Relaxed structures from a DFT study of Mo at the Σ11 (113)[1-10] symmetric tilt grain boundary in fcc Cu

They can include metastable forms and reference structures, such as a clean host or a free molecule. Learned potentials proposed many of the starting structures, and made any amorphous part.

A bicrystal and its third vector (Cu175Mo, net moment 1.1 μB), relaxed in r2SCAN:
176
Lattice="5.0567 -8.3857 0.0001 5.0567 8.3857 0.0001 0.0003 0 24.0562" pbc="T T T"
Cu 5.703 -6.262 0
Cu 1.912 -2.071 0
Cu 4.441 -2.074 0
Cu 6.966 -2.074 0
Cu 3.175 2.122 0
Cu 5.703 2.122 0
Cu 8.232 2.122 0
Cu 4.438 6.315 0
Cu 3.176 -3.992 1.195
Cu 5.703 -3.99 1.197
Cu 1.91 0.203 1.196
Cu 4.435 0.203 1.194
Cu 6.972 0.203 1.194
Cu 9.497 0.203 1.196
Cu 3.174 4.394 1.195
Cu 5.703 4.396 1.196
Cu 4.439 -5.907 2.204
Cu 3.176 -1.715 2.204
Cu 5.703 -1.713 2.205
Cu 8.231 -1.715 2.204
Cu 1.911 2.478 2.205
Cu 4.439 2.477 2.206
Cu 6.968 2.477 2.206
Cu 5.703 6.669 2.204
Cu 4.44 -3.617 3.33
Cu 6.967 -3.617 3.33
Cu 0.647 0.575 3.327
Cu 3.175 0.573 3.331
Cu 5.703 0.574 3.317
Cu 8.232 0.573 3.331
Cu 4.437 4.766 3.328
Cu 6.97 4.766 3.328
Cu 5.703 -5.531 4.376
Cu 1.912 -1.34 4.372
Cu 4.441 -1.337 4.377
Cu 6.966 -1.337 4.378
Cu 3.172 2.855 4.377
Cu 5.703 2.857 4.375
Cu 8.235 2.855 4.377
Cu 4.438 7.046 4.372
Cu 3.178 -3.238 5.476
Cu 5.703 -3.242 5.48
Cu 1.91 0.951 5.473
Cu 4.446 0.955 5.464
Cu 6.961 0.955 5.464
Cu 9.497 0.951 5.473
Cu 3.173 5.148 5.476
Cu 5.703 5.145 5.471
Cu 4.439 -5.146 6.538
Cu 6.968 -5.146 6.538
Cu 0.647 -0.96 6.528
Cu 3.179 -0.956 6.532
Cu 5.703 -0.957 6.537
Cu 8.228 -0.956 6.532
Cu 4.44 3.238 6.532
Cu 6.967 3.238 6.532
Cu 5.703 -7.046 7.62
Cu 1.913 -2.86 7.629
Cu 4.442 -2.856 7.642
Cu 6.965 -2.856 7.642
Cu 3.185 1.333 7.616
Cu 5.703 1.33 7.631
Cu 8.222 1.333 7.616
Cu 4.437 5.526 7.629
Cu 3.17 -4.766 8.682
Cu 5.703 -4.77 8.694
Cu 1.91 -0.579 8.669
Cu 4.439 -0.574 8.69
Cu 6.967 -0.574 8.69
Cu 9.496 -0.579 8.669
Cu 3.181 3.619 8.682
Cu 5.703 3.605 8.676
Cu 4.424 -6.686 9.774
Cu 3.168 -2.468 9.81
Cu 5.703 -2.477 9.817
Cu 8.239 -2.468 9.81
Cu 1.926 1.7 9.774
Cu 4.446 1.712 9.809
Cu 6.961 1.712 9.809
Cu 5.703 5.879 9.789
Cu 4.426 -4.393 10.822
Cu 6.98 -4.393 10.822
Cu 0.647 -0.273 10.803
Cu 3.166 -0.193 10.831
Cu 5.703 -0.206 10.831
Cu 8.24 -0.193 10.831
Cu 4.449 3.993 10.823
Cu 6.958 3.993 10.823
Mo 5.704 -6.397 12.029
Cu 1.912 -2.136 12.028
Cu 4.434 -2.112 12.028
Cu 6.973 -2.112 12.028
Cu 3.219 2.1 12.028
Cu 5.704 2.067 12.028
Cu 8.188 2.1 12.028
Cu 4.438 6.249 12.028
Cu 4.427 -4.392 13.234
Cu 6.981 -4.393 13.234
Cu 3.167 -0.193 13.226
Cu 5.704 -0.206 13.226
Cu 8.241 -0.193 13.226
Cu 4.449 3.993 13.233
Cu 6.958 3.993 13.233
Cu 0.647 -0.273 13.254
Cu 3.168 -2.468 14.247
Cu 5.704 -2.477 14.24
Cu 8.239 -2.468 14.247
Cu 4.446 1.712 14.248
Cu 6.961 1.712 14.248
Cu 4.425 -6.686 14.282
Cu 1.926 1.7 14.282
Cu 5.704 5.879 14.268
Cu 3.17 -4.766 15.374
Cu 5.704 -4.77 15.363
Cu 1.911 -0.579 15.388
Cu 4.44 -0.574 15.367
Cu 6.968 -0.574 15.367
Cu 9.497 -0.579 15.388
Cu 3.181 3.619 15.374
Cu 5.704 3.606 15.38
Cu 5.704 -7.046 16.437
Cu 1.913 -2.86 16.427
Cu 4.442 -2.856 16.414
Cu 6.966 -2.856 16.414
Cu 3.185 1.333 16.441
Cu 5.704 1.33 16.426
Cu 8.223 1.333 16.441
Cu 4.438 5.526 16.428
Cu 4.439 -5.146 17.518
Cu 6.969 -5.146 17.519
Cu 0.647 -0.96 17.529
Cu 3.179 -0.956 17.524
Cu 5.704 -0.957 17.52
Cu 8.229 -0.956 17.524
Cu 4.44 3.238 17.525
Cu 6.967 3.238 17.525
Cu 3.178 -3.238 18.581
Cu 5.704 -3.241 18.577
Cu 1.91 0.951 18.584
Cu 4.446 0.955 18.592
Cu 6.962 0.955 18.592
Cu 9.498 0.951 18.584
Cu 3.173 5.148 18.581
Cu 5.704 5.145 18.586
Cu 5.704 -5.531 19.681
Cu 1.912 -1.34 19.685
Cu 4.441 -1.337 19.679
Cu 6.967 -1.337 19.679
Cu 3.172 2.855 19.679
Cu 5.704 2.857 19.682
Cu 8.235 2.855 19.679
Cu 4.439 7.046 19.685
Cu 4.441 -3.617 20.726
Cu 6.967 -3.617 20.726
Cu 0.647 0.575 20.73
Cu 3.175 0.573 20.726
Cu 5.704 0.574 20.74
Cu 8.233 0.573 20.726
Cu 4.437 4.766 20.729
Cu 6.971 4.766 20.729
Cu 4.44 -5.907 21.852
Cu 3.177 -1.715 21.853
Cu 5.704 -1.713 21.851
Cu 8.231 -1.715 21.853
Cu 1.911 2.478 21.852
Cu 4.439 2.477 21.85
Cu 6.969 2.477 21.85
Cu 5.704 6.669 21.853
Cu 3.177 -3.992 22.861
Cu 5.704 -3.99 22.86
Cu 1.911 0.203 22.861
Cu 4.436 0.203 22.863
Cu 6.972 0.203 22.863
Cu 9.497 0.203 22.861
Cu 3.174 4.394 22.861
Cu 5.704 4.396 22.861

A bicrystal and its third vector (Cu65Mo, net moment 1.6 μB), relaxed in r2SCAN:
66
Lattice="3.7926 -4.1928 -0.0002 3.7926 4.1928 -0.0002 -0.0012 0 24.175" pbc="T T T"
Cu 1.904 -2.067 0.001
Cu 4.431 -2.068 0.001
Cu 3.165 2.126 0.001
Cu 1.899 0.205 1.198
Cu 4.43 0.205 1.196
Cu 6.96 0.206 1.198
Cu 3.166 -1.712 2.21
Cu 5.694 -1.712 2.21
Cu 4.43 2.478 2.213
Cu 0.637 0.574 3.339
Cu 3.163 0.576 3.332
Cu 5.697 0.576 3.332
Cu 1.905 -1.335 4.39
Cu 4.43 -1.338 4.386
Cu 3.163 2.857 4.39
Cu 3.164 -3.237 5.489
Cu 1.903 0.956 5.489
Cu 4.43 0.951 5.472
Cu 4.43 3.236 6.545
Cu 3.169 -0.952 6.558
Cu 5.691 -0.952 6.557
Cu 4.43 -2.863 7.644
Cu 3.172 1.335 7.642
Cu 5.688 1.335 7.642
Cu 1.901 -0.579 8.703
Cu 4.43 -0.579 8.721
Cu 6.959 -0.579 8.703
Cu 3.153 -2.48 9.814
Cu 1.914 1.713 9.814
Cu 4.43 1.691 9.827
Cu 0.637 -0.254 10.847
Cu 3.148 -0.187 10.88
Cu 5.711 -0.187 10.879
Mo 4.43 -2.192 12.088
Cu 3.194 2.091 12.088
Cu 5.666 2.092 12.088
Cu 0.637 -0.254 13.33
Cu 3.148 -0.187 13.297
Cu 5.712 -0.187 13.297
Cu 4.43 1.691 14.349
Cu 3.154 -2.479 14.362
Cu 1.914 1.713 14.362
Cu 1.901 -0.579 15.473
Cu 4.43 -0.579 15.456
Cu 6.959 -0.578 15.473
Cu 4.43 -2.863 16.532
Cu 3.172 1.335 16.534
Cu 5.688 1.335 16.534
Cu 3.169 -0.952 17.619
Cu 5.691 -0.952 17.619
Cu 4.43 3.236 17.631
Cu 3.164 -3.237 18.687
Cu 1.903 0.956 18.687
Cu 4.43 0.951 18.704
Cu 1.904 -1.335 19.787
Cu 4.43 -1.338 19.79
Cu 3.163 2.857 19.786
Cu 0.637 0.574 20.837
Cu 3.163 0.576 20.845
Cu 5.697 0.576 20.845
Cu 3.166 -1.712 21.966
Cu 5.693 -1.712 21.966
Cu 4.43 2.478 21.963
Cu 1.9 0.206 22.979
Cu 4.43 0.205 22.981
Cu 6.96 0.206 22.979

A bicrystal and its third vector (Cu43Mo, net moment 0.6 μB), relaxed in r2SCAN:
{"group": "Pm", "cell": {"a": 4.379, "b": 24.178, "c": 5.057, "beta": 106.78}, "sites": [["Cu", "1a", 0.4956, 0, 0.7468], ["Cu", "1a", 0.4958, 0, 0.2461], ["Cu", "1b", 0.4823, 0.5, 0.2501], ["Cu", "2c", 0.0376, 0.45, 0.3842], ["Cu", "2c", 0.0613, 0.4484, 0.8877], ["Cu", "2c", 0.135, 0.3598, 0.6561], ["Cu", "2c", 0.138, 0.3594, 0.1588], ["Cu", "2c", 0.2272, 0.2706, 0.9297], ["Cu", "2c", 0.2273, 0.2705, 0.4301], ["Cu", "2c", 0.3193, 0.1812, 0.7026], ["Cu", "2c", 0.3198, 0.1812, 0.2031], ["Cu", "2c", 0.4104, 0.0914, 0.9753], ["Cu", "2c", 0.4108, 0.0912, 0.4756], ["Cu", "2c", 0.5872, 0.4057, 0.519], ["Cu", "2c", 0.597, 0.4047, 0.0239], ["Cu", "2c", 0.6804, 0.3158, 0.793], ["Cu", "2c", 0.6814, 0.3149, 0.2936], ["Cu", "2c", 0.7726, 0.2264, 0.5671], ["Cu", "2c", 0.7728, 0.2262, 0.0653], ["Cu", "2c", 0.864, 0.1378, 0.339], ["Cu", "2c", 0.8646, 0.1375, 0.8387], ["Cu", "2c", 0.9534, 0.0495, 0.1114], ["Cu", "2c", 0.9536, 0.0493, 0.6107], ["Mo", "1b", 0.5317, 0.5, 0.7625]]}
